Relaxed structures: amorphous Si51Ba35B14 oxide

A learned potential made each cell by melting and quenching, and DFT then relaxed it at 0 K.

A cell of the glass, with its volume free (B6Ba14O63Si20), relaxed in r2SCAN+rVV10:
103
Lattice="11.5789 0 0 0 11.5789 0 0 0 11.5789" pbc="T T T"
O 7.823 4.916 0.005
Si 1.9 3.696 0.083
O 8.253 8.152 0.267
Si 7.34 1.374 0.354
O 1.282 2.176 0.373
O 3.456 3.572 0.394
O 4.552 7.926 0.403
O 0.61 9.093 0.386
Si 8.76 3.91 0.897
O 0.96 4.698 0.903
Ba 5.181 5.291 0.983
O 7.65 0.04 1.264
O 7.699 2.683 1.252
Ba 3.637 1.325 1.561
O 5.097 10.785 1.58
Si 7.925 8.012 1.864
Ba 11.188 10.826 1.882
Ba 1.239 7.059 1.975
O 9.391 4.533 2.192
Si 6.549 10.871 2.206
O 7.106 6.737 2.301
O 7.063 9.338 2.302
O 9.397 8.306 2.61
O 2.015 9.621 2.788
Ba 0.18 3.212 2.933
O 3.57 5.971 2.906
Ba 4.455 8.494 3.217
O 4.333 3.337 3.271
O 6.459 0.129 3.618
O 1.587 0.563 3.619
Si 3.64 4.673 3.9
B 9.378 8.536 3.993
Si 2.074 10.632 4.038
Ba 8.006 5.283 4.266
O 10.143 1.779 4.434
O 0.257 7.722 4.373
O 10.29 9.52 4.442
O 2.189 4.245 4.507
B 0.023 8.98 4.662
O 8.516 7.873 4.778
O 3.483 10.665 4.815
O 10.32 4.144 4.928
O 7.265 9.959 4.929
B 6.615 11.154 4.86
O 4.749 5.127 5.124
O 0.914 9.965 5.125
B 10.007 2.857 5.244
Ba 3.533 1.683 5.347
O 6.263 7.282 5.362
O 3.605 7.482 5.737
Si 4.868 6.551 5.939
Si 7.223 8.564 5.887
O 6.102 0.216 5.97
Ba 0.632 5.828 6.092
Ba 10.731 0.104 6.327
O 9.584 2.591 6.593
O 5.847 9.265 6.825
O 8.26 8.571 7.14
O 1.984 0.462 7.178
Ba 2.859 9.423 7.304
Si 6.151 10.781 7.326
O 0.455 2.515 7.404
O 5.349 6.139 7.447
Si 10.546 3.165 7.803
O 7.696 10.85 7.845
O 0.275 8.047 7.931
O 10.654 4.712 8.007
O 2.215 5.452 7.963
O 2.983 2.759 8.128
B 8.435 9.612 8.122
Si 1.666 1.677 8.158
O 9.882 9.982 8.188
O 5.094 11.322 8.391
Si 2.769 4.272 8.82
Si 11.085 9.098 8.841
Ba 5.838 2.301 8.947
O 10.12 2.206 9.042
O 7.588 4.063 9.046
Si 4.972 6.146 8.99
O 4.287 4.685 9.361
O 4.138 7.49 9.369
O 7.941 9.094 9.464
O 0.627 10.121 9.468
O 1.317 1.329 9.666
O 8.786 6.481 9.798
Ba 0.076 6.008 9.92
O 1.739 3.979 10.046
Si 7.661 5.307 9.993
O 6.253 6.179 9.991
O 10.355 8.386 10.152
Si 8.787 8.026 10.32
O 2.898 9.374 10.508
Si 9.903 1.895 10.583
O 8.415 1.243 10.712
Ba 5.716 10.031 10.682
Si 3.415 7.814 10.855
Si 1.407 9.97 10.907
B 0.93 1.098 11.023
O 2.274 6.773 11.133
O 11.015 0.871 11.171
O 5.866 1.343 11.328
O 9.901 3.272 11.47
O 1.606 11.468 11.548

A cell of the glass, with its volume free (B6Ba14O63Si20), relaxed in r2SCAN+rVV10:
103
Lattice="11.7617 0 0 0 11.7617 0 0 0 11.7617" pbc="T T T"
Ba 3.073 1.327 0.172
O 0.269 1.472 0.306
O 5.517 2.137 0.446
O 6.785 6.818 0.361
Si 6.398 0.836 0.455
O 0.676 7.406 0.667
B 8.5 9.922 0.876
O 1.536 3.357 0.97
Si 0.493 9.059 0.974
B 0.394 2.522 1.076
O 5.537 9.026 1.13
O 10.752 5.219 1.163
O 10.76 9.471 1.17
O 3.714 4.918 1.289
Si 6.747 7.945 1.489
O 8.857 11.116 1.591
Ba 6.277 4.303 1.652
Si 0.098 6.277 1.699
O 8.063 8.896 1.737
O 6.744 0.324 1.959
O 8.684 3.471 1.99
Si 2.437 4.289 1.972
O 11.29 2.865 2.142
Si 10.129 4.03 2.184
O 1.479 9.289 2.284
O 1.403 5.534 2.37
B 7.998 0.009 2.49
O 3.036 11.52 2.493
O 6.375 7.289 2.934
O 11.193 7.068 2.964
Si 1.844 10.708 3.149
O 2.823 3.328 3.22
O 0.465 11.412 3.536
O 5.357 2.397 3.72
O 10.28 4.695 3.712
Ba 10.066 9.89 3.689
O 8.289 0.221 3.763
O 8.814 6.96 3.872
O 7.021 5.005 4.133
Si 10.261 6.289 4.132
Si 7.232 6.562 4.145
Ba 5.126 11.51 4.312
Si 3.951 2.789 4.368
Ba 0.623 2.084 4.522
Ba 1.642 7.269 4.609
O 2.43 10 4.614
Ba 7.84 2.708 4.814
O 3.178 1.577 5.119
O 4.12 4.026 5.423
O 1.471 4.58 5.518
O 10.97 6.624 5.497
O 6.846 7.332 5.511
O 6.399 9.935 5.966
O 8.872 9.068 6.138
Si 2.915 4.809 6.192
Si 2.363 10.313 6.218
O 3.273 6.375 6.251
O 10.515 2.36 6.367
Si 7.271 8.657 6.36
O 10.569 10.634 6.367
O 1.25 11.514 6.566
O 5.948 1.572 6.892
O 1.677 8.937 6.866
O 3.756 10.646 6.879
B 9.404 10.053 6.969
Si 11.631 11.256 7.42
B 10.578 2.04 7.647
Ba 11.582 5.211 7.56
O 7.777 3.407 7.682
O 2.759 4.196 7.73
Ba 3.199 1.374 7.792
Ba 4.483 7.798 7.879
O 7.016 8.265 7.901
Si 6.342 2.659 7.981
O 8.976 10.474 8.149
O 11.215 0.873 8.155
O 5.255 3.787 8.325
Si 0.994 8.743 8.385
Ba 6.46 10.928 8.444
O 0.165 7.447 8.582
O 0.165 10.168 8.599
O 10.14 2.857 8.69
Si 8.832 3.851 8.887
O 9.24 5.364 8.89
Si 3.816 4.231 9.042
O 6.639 1.762 9.37
O 2.3 8.869 9.418
O 3.972 5.747 9.54
O 2.523 11.551 9.843
O 3.319 3.021 9.941
Ba 8.287 7.602 9.972
O 5.545 9.003 10.177
O 8.174 3.311 10.307
B 7.511 2.122 10.375
Si 2.348 10.129 10.496
Ba 10.455 11.557 10.939
O 8.432 9.884 11.317
O 7.778 1.183 11.351
O 1.012 9.909 11.425
Si 5.159 9.797 11.497
O 5.615 11.361 11.456
Ba 3.676 6.947 11.638
O 3.516 9.789 11.587

A cell of the glass, with its volume free (B4Ba13O59Si20), relaxed in r2SCAN+rVV10:
96
Lattice="11.3232 0 0 0 11.3232 0 0 0 11.3232" pbc="T T T"
Ba 4.054 9.304 0.032
Si 3.638 3.32 0.144
Si 8.627 7.569 0.195
Ba 1.242 5.911 0.517
O 8.914 9.179 0.519
O 3.794 1.788 0.643
Ba 9.13 4.304 0.567
O 6.555 4.633 0.683
O 3.433 4.4 1.293
Ba 0.266 9.689 1.379
Ba 7.959 0.912 1.479
O 2.623 10.865 1.57
O 8.082 6.98 1.653
Si 3.62 0.734 1.845
O 3.031 7.443 1.753
O 5.176 0.202 2.046
Ba 5.57 6.311 2.203
O 5.722 8.941 2.18
O 9.789 2.604 2.44
O 10.269 0.052 2.896
B 2.755 7.593 3.037
Si 5.729 10.267 3.021
O 0.632 4.922 3.079
Si 8.842 7.17 3.1
O 3.346 1.595 3.227
O 9.913 8.323 3.152
Si 10.538 1.558 3.391
O 9.44 5.683 3.4
O 1.448 7.804 3.475
O 7.064 10.942 3.628
O 0.815 1.807 3.673
Ba 2.968 4.473 3.938
O 3.772 7.364 3.977
Si 10.85 5.302 4.141
O 7.583 7.355 4.164
O 4.679 10.348 4.307
Si 2.18 1.415 4.425
O 5.7 4.399 4.463
B 0.771 7.722 4.691
O 2.231 11.14 4.84
Ba 5.581 1.644 4.858
Ba 9.141 10.096 4.873
O 9.895 1.634 4.955
O 0.028 6.625 5.047
O 7.902 3.251 5.333
O 10.45 4.216 5.306
Si 3.547 10.39 5.443
O 2.723 2.442 5.516
O 0.894 8.793 5.524
Si 4 7.424 5.614
Si 9.463 2.994 5.737
Si 7.197 7.181 5.749
Si 6.633 4.258 5.778
O 5.607 7.57 5.883
O 3.425 8.9 6.054
O 3.306 6.131 6.181
O 7.353 5.642 6.26
O 4.106 0.072 6.64
O 8.06 8.115 6.697
O 5.866 3.434 6.945
Si 0.932 9.284 7.085
O 10.69 9.773 7.108
O 9.528 2.81 7.35
O 8.349 11.157 7.336
O 1.923 10.468 7.593
Ba 3.383 4.367 7.968
O 1.159 8.019 8.039
Si 9.672 10.64 8.051
Si 3.247 11.313 8.101
Ba 9.928 6.937 8.434
Ba 6.222 8.832 8.549
O 2.652 1.438 8.609
O 0.567 3.012 8.594
O 10.648 0.364 8.758
Ba 6.734 1.513 8.771
Si 10.255 3.203 8.771
O 3.809 7.881 8.999
O 4.347 10.823 9.131
O 9.266 9.514 9.212
O 9.824 4.637 9.278
Si 2.247 7.548 9.271
O 1.949 5.961 9.374
Si 1.524 2.127 9.584
O 9.802 2.18 9.985
B 10.575 0.922 10.09
O 7.559 7.46 10.339
O 2.345 3.265 10.44
O 7.297 10.817 10.44
O 0.64 1.182 10.542
O 4.951 3.592 10.5
O 1.72 8.307 10.622
Si 8.758 10.213 10.603
O 9.895 0.009 11.034
O 7.09 2.595 10.979
B 6.233 3.628 11.192
O 10.044 6.847 11.255

A cell of the glass, with its volume free (B6Ba14O63Si20), relaxed in r2SCAN+rVV10:
103
Lattice="11.8909 0 0 0 11.8909 0 0 0 11.8909" pbc="T T T"
O 5.343 0.78 0.033
Ba 1.003 1.24 0.069
O 5.741 7.953 0.053
B 6.443 4.753 0.416
Si 5.627 11.047 0.371
O 9.579 11.319 0.351
O 6.146 3.337 0.482
Ba 2.023 5.42 0.474
B 10.625 6.555 0.726
Si 5.265 2.086 1.013
O 3.76 2.604 1.252
O 5.781 5.571 1.342
O 11.229 5.786 1.522
Si 5.769 7.25 1.505
Si 9.462 11.872 1.844
O 5.606 10.96 1.991
O 10.407 1.352 2.083
O 7.133 7.85 2.107
O 1.537 3.441 2.306
O 7.991 0.118 2.437
O 4.466 7.509 2.426
O 5.922 1.644 2.461
Si 2.801 2.528 2.614
O 2.533 0.948 2.78
Si 6.428 0.138 2.876
O 1.909 6.749 2.864
O 10.46 11.193 3.002
B 11.073 0.589 3.085
Ba 11.87 8.66 3.414
O 1.535 10.536 3.437
Si 3.377 6.865 3.46
Ba 6.58 4.127 3.741
Si 7.693 7.972 3.66
O 9.19 8.521 3.69
O 0.19 0.976 3.839
O 3.99 5.357 3.801
O 3.683 3.057 3.897
Ba 11.668 4.641 3.923
Si 1.7 0.111 3.973
O 7.307 6.541 4.288
B 3.238 4.323 4.351
O 6.773 9.168 4.414
O 6.261 11.754 4.433
O 9.016 3.826 4.911
O 3.444 7.617 4.899
O 2.228 4.432 5.203
O 4.406 10.093 5.265
Si 6.013 10.324 5.262
O 2.15 0.542 5.439
O 11.61 6.93 5.375
Ba 9.125 10.424 5.62
O 11.632 10.313 5.838
O 9.607 1.311 5.877
Si 3.632 8.846 5.922
O 5.783 3.445 6.085
Si 9.185 2.825 6.163
O 2.156 9.22 6.4
Ba 7.712 5.897 6.659
Si 10.872 7.344 6.747
O 6.666 10.532 6.691
O 9.395 7.917 6.827
Ba 3.532 2.094 6.854
Si 0.71 9.701 6.925
Ba 0.046 1.139 6.989
B 6.448 2.774 7.058
O 7.859 2.936 7.155
O 10.342 3.499 7.207
Ba 1.809 5.892 7.24
O 4.532 8.306 7.16
O 0.036 8.346 7.599
O 11.07 5.977 7.66
O 5.883 2.044 8.065
O 1.623 3.443 8.062
O 0.849 10.769 8.165
Si 10.405 4.679 8.389
O 6.091 6.548 8.441
Si 4.895 7.568 8.571
O 3.243 11.813 8.817
O 8.964 5.081 8.931
Ba 5.791 11.37 8.895
O 3.471 6.855 9.043
O 2.456 9.22 9.26
Si 2.091 10.844 9.331
O 0.244 1.68 9.532
Si 0.856 3.176 9.482
O 11.44 4.229 9.535
O 5.234 8.677 9.737
Ba 7.704 3.005 9.89
Si 2.555 7.818 10.063
O 8.975 9.857 10.091
O 8.187 0.572 10.188
Ba 11.413 9.159 10.231
Ba 7.872 7.384 10.276
O 1.185 7.105 10.412
O 1.327 11.012 10.732
O 1.712 3.452 10.825
Si 8.488 11.106 10.95
B 4.736 8.677 11.178
O 7.342 5.145 11.449
O 3.475 7.988 11.377
O 4.579 10.109 11.528
O 7.09 10.67 11.715
O 10.11 7.398 11.841

A cell of the glass, with its volume free (B6Ba14O63Si20), relaxed in r2SCAN+rVV10:
103
Lattice="11.7335 0 0 0 11.7335 0 0 0 11.7335" pbc="T T T"
O 5.647 2.861 0.335
O 11.336 4.861 0.273
O 0.145 9.383 0.38
O 2.201 10.641 0.487
B 1.44 9.524 0.655
O 5.511 5.563 1.089
Ba 7.509 1.328 1.205
O 7.59 10.469 1.152
O 2.197 8.422 1.313
Ba 11.645 0.234 1.565
O 2.255 5.814 1.862
B 6.072 6.39 1.946
Ba 4.306 10.045 1.944
Ba 3.788 3.644 2.091
O 7.461 6.394 2.235
O 9.815 2.189 2.438
Si 1.975 7.26 2.44
O 9.719 7.884 2.402
B 7.346 10.186 2.405
O 4.271 0.943 2.644
Ba 11.118 4.817 2.693
O 5.309 7.273 2.741
O 0.45 7.354 2.991
Si 8.218 7.599 3.013
O 7.419 8.99 3.064
O 6.763 11.226 3.188
Si 10.994 8.421 3.344
O 11.397 9.941 3.275
O 1.167 0.87 3.667
O 2.989 7.645 3.718
B 3.722 0.934 3.841
O 1.181 3.325 3.762
B 1.684 2.081 3.923
Si 9.321 2.491 3.936
Si 4.373 6.766 3.983
O 4.185 5.195 4.083
O 7.906 1.626 4.153
O 9.036 4.02 4.27
O 3.077 2.08 4.374
Si 7.337 0.168 4.541
O 8.44 7.11 4.546
O 3.721 11.507 4.684
O 10.643 7.953 4.883
O 10.423 1.878 5.027
O 8.453 10.919 5.15
O 5.154 7.161 5.374
B 9.588 7.184 5.385
Ba 1.01 10.692 5.397
O 6.106 0.458 5.554
O 5.26 9.716 5.685
Ba 2.446 4.433 5.807
Si 4.783 11.253 5.917
Ba 7.343 5.15 5.999
O 9.629 6.54 6.524
Si 5.32 8.319 6.494
Si 10.447 1.738 6.619
O 1.899 6.817 6.746
O 10.476 10.165 6.732
Si 9.09 10.895 6.667
O 9.195 0.78 7.045
O 5.147 3.887 6.995
O 0.16 1.113 7.074
O 6.756 8.088 7.219
O 10.244 3.128 7.424
O 4.351 11.625 7.377
O 4.08 8.248 7.527
O 7.88 10.433 7.663
Ba 11.351 7.988 7.932
Ba 6.477 1.52 8.033
Si 2.9 7.145 7.951
O 1.249 10.663 8.145
O 7.866 4.059 8.32
Si 4.356 4.23 8.316
O 3.003 3.24 8.356
O 3.688 5.712 8.353
Si 7.576 8.967 8.374
Si 0.572 0.31 8.487
Si 9.28 3.481 8.697
O 8.913 8.326 8.938
O 1.595 1.277 9.348
O 2.195 7.754 9.252
O 10.945 0.252 9.383
O 8.979 2.074 9.555
O 6.505 9.35 9.555
Ba 3.526 10.465 9.605
Si 2.154 2.758 9.656
O 5.154 3.796 9.69
O 10.149 4.414 9.713
O 1.019 3.884 9.916
O 5.605 6.851 9.987
O 5.101 1.098 10.106
Si 10.087 1.192 10.399
Si 6.061 8.218 10.731
Si 4.817 2.519 10.759
Si 11.337 3.929 10.759
Ba 7.305 5.31 10.898
O 3.154 2.75 10.967
O 11.074 2.321 11.08
Ba 3.334 6.51 11.198
Ba 9.386 9.303 11.39
O 9.443 0.297 11.524
O 4.767 8.878 11.46
O 7.339 7.834 11.635

A cell of the glass, with its volume free (B6Ba13O62Si20), relaxed in r2SCAN+rVV10:
101
Lattice="11.4283 0 0 0 11.4283 0 0 0 11.4283" pbc="T T T"
Si 1.255 3.022 0.251
O 4.783 8.987 0.267
O 7.736 11.204 0.263
Ba 9.061 3.676 0.459
B 0.211 0.636 0.589
O 5.119 0.269 0.694
O 10.266 0.584 0.706
Si 6.623 0.903 0.659
O 6.668 4.685 0.945
O 10.411 8.9 0.862
Ba 7.782 8.246 1.116
O 0.933 1.646 1.181
Si 4.785 10.189 1.363
O 1.109 4.177 1.467
O 10.001 6.086 1.7
O 2.144 7.984 1.819
O 7.213 1.649 1.963
O 3.286 10.468 1.969
Si 6.097 4.859 2.422
Si 10.779 9.182 2.364
O 5.951 9.863 2.373
Ba 3.5 2.303 2.452
O 4.502 4.769 2.569
Si 2.184 9.375 2.615
O 0.685 10.103 2.598
B 10.748 6.46 2.739
O 10.272 3.314 2.845
Si 0.278 3.964 2.896
O 6.758 6.298 2.968
O 10.922 7.757 3.209
O 9.536 9.937 3.154
Si 6.811 2.095 3.5
O 6.821 3.745 3.454
O 0.122 5.527 3.468
O 5.441 1.402 3.856
O 1.405 3.229 3.856
Ba 2.835 6.427 3.92
O 7.594 8.437 4.063
O 2.593 9.245 4.16
Si 6.502 7.245 4.271
O 8.069 1.844 4.521
O 5.013 7.674 4.498
Si 8.673 9.567 4.467
Ba 4.961 10.327 4.702
O 7.926 10.936 4.941
Ba 9.105 4.39 5.021
B 8.506 0.773 5.291
O 3.441 2.788 5.474
Si 1.77 3.142 5.51
O 6.984 6.358 5.586
O 9.586 8.992 5.652
O 1.625 4.635 6.04
O 4.621 5.087 5.978
Ba 1.294 10.463 6.035
O 1.1 1.86 6.174
O 9.275 0.897 6.355
O 0.476 8.09 6.544
Si 4.351 3.555 6.582
O 5.906 2.92 6.734
Si 5.823 5.971 6.655
Si 10.344 8.077 6.776
O 6.129 9.436 6.795
O 9.67 6.609 6.965
O 3.447 9.168 7.044
O 9.944 4.107 7.386
O 5.103 7.101 7.531
Si 4.903 8.77 7.569
O 6.587 4.985 7.716
Ba 2.193 6.503 7.667
B 6.516 3.606 7.769
Ba 7.816 10.803 7.945
O 3.821 3.609 8.096
O 9.904 8.953 8.108
Ba 10.941 2.009 8.244
Si 10.1 5.49 8.167
O 1.245 11.227 8.624
O 0.038 5.949 8.865
O 6.027 0.87 9.013
O 6.955 3.103 8.951
O 5.057 9.074 9.178
O 8.903 5.502 9.337
Ba 3.49 1.288 9.355
B 6.586 1.918 9.598
Si 10.198 8.894 9.707
O 8.961 1.366 9.949
O 0.393 8.936 9.874
Si 1.303 10.311 9.923
B 8.434 6.639 9.954
O 9.51 10.281 10.136
O 3.35 7.206 10.185
O 9.455 7.597 10.279
Si 3.958 8.681 10.317
O 2.819 9.863 10.257
Ba 5.196 5.174 10.351
O 7.208 6.845 10.39
O 0.113 3.214 10.599
Si 9.171 0.19 10.987
O 6.548 2.111 10.992
O 2.805 2.95 11.25
O 0.868 11.211 11.194
Ba 0.734 6.698 11.42
